Relaxed crystal structures

Cd5SeS4 (P63mc), no spin, relaxed in r2SCAN+rVV10:
{"group": "P6_3mc", "cell": {"a": 4.178, "c": 33.997}, "sites": [["Cd", "2b", "1/3", "2/3", 0], ["Cd", "2b", "1/3", "2/3", 0.205], ["Cd", "2b", "1/3", "2/3", 0.4017], ["Cd", "2b", "1/3", "2/3", 0.6069], ["Cd", "2b", "1/3", "2/3", 0.8033], ["Se", "2b", "1/3", "2/3", 0.0778], ["S", "2b", "1/3", "2/3", 0.2797], ["S", "2b", "1/3", "2/3", 0.4764], ["S", "2b", "1/3", "2/3", 0.6814], ["S", "2b", "1/3", "2/3", 0.878]]}
